Relaxed crystal structures

Mg2GeSiAs4 (I-4), relaxed in r2SCAN:
{"group": "I-4", "cell": {"a": 5.94, "c": 10.877}, "sites": [["Mg", "2a", 0, 0, 0], ["Mg", "2c", 0, 0.5, 0.25], ["Ge", "2b", 0, 0, 0.5], ["Si", "2d", 0, 0.5, 0.75], ["As", "8g", 0.244, 0.2806, 0.8718]]}
